Relaxed structures: P42/mnm MgF2(100) on R3m KBrO3(11-20)

6 cells of MgF2(100) on 3 of KBrO3(11-20), with [01-2] along [2-201]; the film is strained by +1.7% and −3.6% in the plane and +1.1% along its normal. The learned potential PET-MAD placed the film on the substrate, for up to three pairs of terminations. DFT then relaxed up to 6 Å on each side of the interface, with the rest of the substrate held and the rest of the film rigid, and the same atoms of each slab alone.

The interface (21 Br, 96 F, 21 K, 48 Mg and 63 O atoms), relaxed in r2SCAN+rVV10:
249
Lattice="-3.7367 6.2914 0 -9.2344 -6.2914 0 0 0 53.76" pbc="T T F"
O -10.828 -1.426 7.211
O -6.504 -1.426 7.211
O -2.18 -1.426 7.211
Br -11.013 -2.824 8.089
Br -6.689 -2.824 8.089
Br -6.102 3.468 8.089
O -9.496 -3.494 8.211
O -5.172 -3.494 8.211
O -4.585 2.798 8.211
K -8.721 -0.009 8.391
K -4.397 -0.009 8.391
K -0.074 -0.009 8.391
O -11.328 -2.247 9.62
O -7.005 -2.247 9.62
O -6.418 4.045 9.62
O -10.978 1.011 9.925
O -6.654 1.011 9.925
O -2.33 1.011 9.925
K -9.055 -3.283 11.192
O -9.217 -0.412 11.235
O -4.893 -0.412 11.235
Br -10.838 -0.02 11.231
Br -6.514 -0.02 11.231
Br -2.191 -0.02 11.231
K -8.468 3.009 11.192
K -4.144 3.009 11.192
O -4.306 5.88 11.235
O -11.008 0.98 12.554
O -6.684 0.98 12.554
O -2.36 0.98 12.554
O -11.301 -2.165 12.874
O -6.977 -2.165 12.874
O -6.391 4.126 12.874
O -9.505 -3.568 14.19
Br -6.811 -3.187 14.19
K -8.76 -0.144 14.19
K -4.436 -0.144 14.19
O -8.918 2.724 14.19
O -4.594 2.724 14.19
Br -6.224 3.104 14.19
Br -1.901 3.104 14.19
K -3.849 6.147 14.19
O -11.301 -2.165 15.505
O -6.977 -2.165 15.505
O -6.391 4.126 15.505
O -11.008 0.98 15.826
O -6.684 0.98 15.826
O -2.36 0.98 15.826
K -9.053 -3.29 17.141
O -9.211 -0.422 17.141
O -4.888 -0.422 17.141
Br -10.841 -0.041 17.141
Br -6.518 -0.041 17.141
Br -2.194 -0.041 17.141
K -8.466 3.002 17.141
K -4.143 3.002 17.141
O -4.301 5.87 17.141
O -11.008 0.98 18.457
O -6.684 0.98 18.457
O -2.36 0.98 18.457
O -11.301 -2.165 18.777
O -6.977 -2.165 18.777
O -6.391 4.126 18.777
O -9.505 -3.568 20.093
Br -6.811 -3.187 20.093
K -8.76 -0.144 20.093
K -4.436 -0.144 20.093
O -8.918 2.724 20.093
O -4.594 2.724 20.093
Br -6.224 3.104 20.093
Br -1.901 3.104 20.093
K -3.849 6.147 20.093
O -11.301 -2.165 21.409
O -6.977 -2.165 21.409
O -6.391 4.126 21.409
O -11.008 0.98 21.729
O -6.684 0.98 21.729
O -2.36 0.98 21.729
K -4.768 -3.241 22.994
O -9.188 -0.394 23.03
K -4.204 3.049 22.988
O -4.885 -0.373 23.083
O -0.568 -0.355 23.092
Br -10.802 0.004 23.067
Br -2.187 0.04 23.084
Br -6.492 0.072 23.112
K -9.014 -3.281 23.192
O -6.548 1.219 24.328
O -2.356 1.169 24.297
O -10.925 1.049 24.35
O -7.232 -1.979 24.782
O -5.977 4.403 25.087
O -10.899 -2.027 25.485
O -5.139 -3.239 25.661
K -8.799 0.114 26.036
K -4.308 0.274 26.031
K -3.676 5.919 25.991
O -9.274 -3.966 26.057
Br -6.588 -2.613 26.174
Br -10.819 -3.46 26.338
Br -6.268 3.474 26.433
O -6.238 -1.196 27.02
O -4.736 3.337 27.112
O -3.315 -1.78 27.473
O -10.924 -3.088 27.956
F -10.995 -0.148 28.034
F -8.502 -1.689 28.194
F -0.909 0.377 28.23
F -3.769 1.133 28.333
F -6.73 1.979 28.41
F -5.801 -3.304 28.536
Mg -6.776 -1.697 29.134
Mg -4.946 2.429 29.142
Mg -2.114 1.545 29.229
Mg -7.753 3.469 29.194
Mg -8.567 -5.806 29.315
Mg -9.598 -0.644 29.322
F -5.008 -1.266 29.963
F -5.952 3.908 30.027
F -7.803 -0.216 30.075
F -3.249 2.888 30.141
F -9.594 -4.412 30.17
F -10.593 0.769 30.266
F -3.651 5.473 30.625
F -7.358 -2.839 30.685
F -10.171 -1.869 30.671
F -2.667 0.267 30.66
F -5.484 1.309 30.689
F -8.252 2.405 30.774
Mg -4.438 -0.099 31.508
Mg -5.418 5.124 31.515
Mg -6.272 -4.234 31.599
Mg -9.07 -3.215 31.611
Mg -7.222 0.956 31.57
Mg -2.66 4.074 31.591
F -3.421 -1.504 32.426
F -6.181 -0.464 32.439
F -8.017 -4.592 32.511
F -10.814 -3.569 32.494
F -8.97 0.618 32.483
F -4.386 3.774 32.483
F -5.725 -3.05 33.038
F -8.507 -1.989 33.013
F -11.294 -0.954 32.995
F -1.098 0.091 32.978
F -3.883 1.137 32.99
F -6.669 2.175 33.027
Mg -8.598 -5.859 33.909
Mg -3.981 -2.713 33.909
Mg -6.766 -1.665 33.909
Mg -9.55 -0.616 33.909
Mg -2.148 1.481 33.909
Mg -4.933 2.53 33.909
F -9.648 -4.489 34.822
F -5.031 -1.343 34.822
F -7.815 -0.294 34.822
F -10.6 0.754 34.822
F -3.198 2.851 34.822
F -5.983 3.9 34.822
F -7.339 -2.917 35.314
F -10.123 -1.869 35.314
F -2.722 0.228 35.314
F -5.506 1.277 35.314
F -8.291 2.326 35.314
F -3.674 5.471 35.314
Mg -9.074 -3.238 36.228
Mg -4.457 -0.092 36.228
Mg -7.241 0.957 36.228
Mg -10.026 2.005 36.228
Mg -2.624 4.102 36.228
Mg -5.409 5.151 36.228
F -8.024 -4.608 37.141
F -10.808 -3.559 37.141
F -3.407 -1.462 37.141
F -6.191 -0.414 37.141
F -8.976 0.635 37.141
F -4.359 3.781 37.141
F -5.716 -3.034 37.633
F -8.501 -1.985 37.633
F -11.285 -0.936 37.633
F -1.099 0.112 37.633
F -3.884 1.161 37.633
F -6.668 2.209 37.633
Mg -8.598 -5.859 38.547
Mg -3.981 -2.713 38.547
Mg -6.766 -1.665 38.547
Mg -9.55 -0.616 38.547
Mg -2.148 1.481 38.547
Mg -4.933 2.53 38.547
F -9.648 -4.489 39.46
F -5.031 -1.343 39.46
F -7.815 -0.294 39.46
F -10.6 0.754 39.46
F -3.198 2.851 39.46
F -5.983 3.9 39.46
F -7.339 -2.917 39.952
F -10.123 -1.869 39.952
F -2.722 0.228 39.952
F -5.506 1.277 39.952
F -8.291 2.326 39.952
F -3.674 5.471 39.952
Mg -9.074 -3.238 40.866
Mg -4.457 -0.092 40.866
Mg -7.241 0.957 40.866
Mg -10.026 2.005 40.866
Mg -2.624 4.102 40.866
Mg -5.409 5.151 40.866
F -8.031 -4.63 41.764
F -10.816 -3.582 41.764
F -3.414 -1.485 41.764
F -6.198 -0.436 41.764
F -8.983 0.613 41.764
F -4.366 3.758 41.764
F -5.723 -3.066 42.314
F -8.507 -2.017 42.314
F -11.292 -0.969 42.314
F -1.105 0.08 42.314
F -3.89 1.129 42.314
F -6.675 2.177 42.314
Mg -8.595 -5.854 43.199
Mg -3.978 -2.708 43.199
Mg -6.763 -1.66 43.199
Mg -9.547 -0.611 43.199
Mg -2.146 1.486 43.199
Mg -4.93 2.534 43.199
F -9.626 -4.426 44.067
F -5.009 -1.28 44.067
F -7.793 -0.232 44.067
F -10.578 0.817 44.067
F -3.176 2.914 44.067
F -5.961 3.963 44.067
F -7.285 -2.803 44.717
F -10.07 -1.755 44.717
F -2.668 0.342 44.717
F -5.453 1.391 44.717
F -8.237 2.44 44.717
F -3.62 5.585 44.717
Mg -9.078 -3.289 45.551
Mg -4.46 -0.144 45.551
Mg -7.245 0.905 45.551
Mg -10.03 1.954 45.551
Mg -2.628 4.051 45.551
Mg -5.412 5.099 45.551
F -7.906 -4.388 46.543
F -10.69 -3.339 46.543
F -3.289 -1.242 46.543
F -6.073 -0.194 46.543
F -8.858 0.855 46.543
F -4.241 4.001 46.543

The strained slab of P42/mnm MgF2(100) alone (96 F and 48 Mg atoms), relaxed in r2SCAN+rVV10:
144
Lattice="-3.7367 6.2914 0 -9.2344 -6.2914 0 0 0 32" pbc="T T F"
F -5.608 -2.834 6.866
F -8.393 -1.785 6.866
F -11.178 -0.737 6.866
F -0.991 0.311 6.867
F -3.776 1.36 6.867
F -6.56 2.41 6.866
Mg -6.773 -1.714 7.833
Mg -9.557 -0.666 7.833
Mg -12.342 0.382 7.833
Mg -2.155 1.431 7.833
Mg -4.94 2.48 7.833
Mg -7.725 3.529 7.833
F -9.595 -4.374 8.667
F -4.978 -1.227 8.667
F -7.763 -0.179 8.667
F -10.547 0.869 8.667
F -3.146 2.967 8.667
F -5.93 4.015 8.667
F -7.317 -2.849 9.32
F -10.101 -1.801 9.32
F -2.7 0.296 9.32
F -5.484 1.345 9.32
F -8.269 2.394 9.32
F -3.651 5.539 9.32
Mg -6.285 -4.279 10.18
Mg -9.07 -3.23 10.18
Mg -1.668 -1.133 10.18
Mg -4.453 -0.084 10.18
Mg -7.237 0.964 10.18
Mg -2.62 4.11 10.18
F -8.031 -4.638 11.069
F -10.815 -3.589 11.069
F -3.414 -1.492 11.069
F -6.198 -0.444 11.069
F -8.983 0.605 11.069
F -4.366 3.751 11.069
F -5.724 -3.061 11.629
F -8.509 -2.012 11.629
F -11.293 -0.963 11.629
F -1.107 0.085 11.629
F -3.892 1.134 11.629
F -6.676 2.183 11.629
Mg -8.599 -5.859 12.522
Mg -3.982 -2.713 12.522
Mg -6.767 -1.664 12.522
Mg -9.551 -0.616 12.522
Mg -2.15 1.481 12.522
Mg -4.934 2.53 12.522
F -9.649 -4.488 13.434
F -5.032 -1.343 13.434
F -7.816 -0.294 13.434
F -10.601 0.754 13.434
F -3.199 2.852 13.434
F -5.984 3.9 13.434
F -7.34 -2.917 13.927
F -10.125 -1.869 13.927
F -2.723 0.228 13.927
F -5.507 1.277 13.927
F -8.292 2.326 13.927
F -3.675 5.471 13.927
Mg -6.29 -4.286 14.84
Mg -9.075 -3.238 14.84
Mg -1.673 -1.14 14.84
Mg -4.458 -0.092 14.84
Mg -7.242 0.957 14.84
Mg -2.625 4.103 14.84
F -8.025 -4.608 15.754
F -10.81 -3.559 15.754
F -3.408 -1.462 15.754
F -6.192 -0.413 15.754
F -8.977 0.635 15.754
F -4.36 3.781 15.754
F -5.717 -3.034 16.245
F -8.502 -1.985 16.245
F -11.287 -0.936 16.245
F -1.1 0.112 16.245
F -3.885 1.161 16.245
F -6.67 2.209 16.245
Mg -8.599 -5.859 17.159
Mg -3.982 -2.713 17.159
Mg -6.767 -1.664 17.159
Mg -9.551 -0.616 17.159
Mg -2.15 1.481 17.159
Mg -4.934 2.53 17.159
F -9.649 -4.488 18.072
F -5.032 -1.343 18.072
F -7.816 -0.294 18.072
F -10.601 0.754 18.072
F -3.199 2.852 18.072
F -5.984 3.9 18.072
F -7.34 -2.917 18.564
F -10.125 -1.869 18.564
F -2.723 0.228 18.564
F -5.507 1.277 18.564
F -8.292 2.326 18.564
F -3.675 5.471 18.564
Mg -6.29 -4.286 19.478
Mg -9.075 -3.238 19.478
Mg -1.673 -1.14 19.478
Mg -4.458 -0.092 19.478
Mg -7.242 0.957 19.478
Mg -2.625 4.103 19.478
F -8.032 -4.63 20.377
F -10.817 -3.582 20.377
F -3.415 -1.485 20.377
F -6.2 -0.436 20.377
F -8.984 0.613 20.377
F -4.367 3.758 20.377
F -5.724 -3.066 20.926
F -8.508 -2.017 20.926
F -11.293 -0.968 20.926
F -1.107 0.08 20.926
F -3.891 1.129 20.926
F -6.676 2.177 20.926
Mg -8.596 -5.854 21.811
Mg -3.979 -2.708 21.811
Mg -6.764 -1.66 21.811
Mg -9.549 -0.611 21.811
Mg -2.147 1.486 21.811
Mg -4.931 2.534 21.811
F -9.627 -4.426 22.679
F -5.01 -1.28 22.679
F -7.795 -0.231 22.679
F -10.579 0.817 22.679
F -3.177 2.914 22.679
F -5.962 3.963 22.679
F -7.287 -2.803 23.33
F -10.071 -1.755 23.33
F -2.669 0.343 23.33
F -5.454 1.391 23.33
F -8.239 2.44 23.33
F -3.622 5.585 23.33
Mg -9.079 -3.289 24.164
Mg -4.462 -0.143 24.164
Mg -7.246 0.905 24.164
Mg -10.031 1.954 24.164
Mg -2.629 4.051 24.164
Mg -5.414 5.099 24.164
F -7.907 -4.388 25.155
F -10.692 -3.339 25.155
F -3.29 -1.242 25.155
F -6.074 -0.193 25.155
F -8.859 0.855 25.155
F -4.242 4.001 25.155
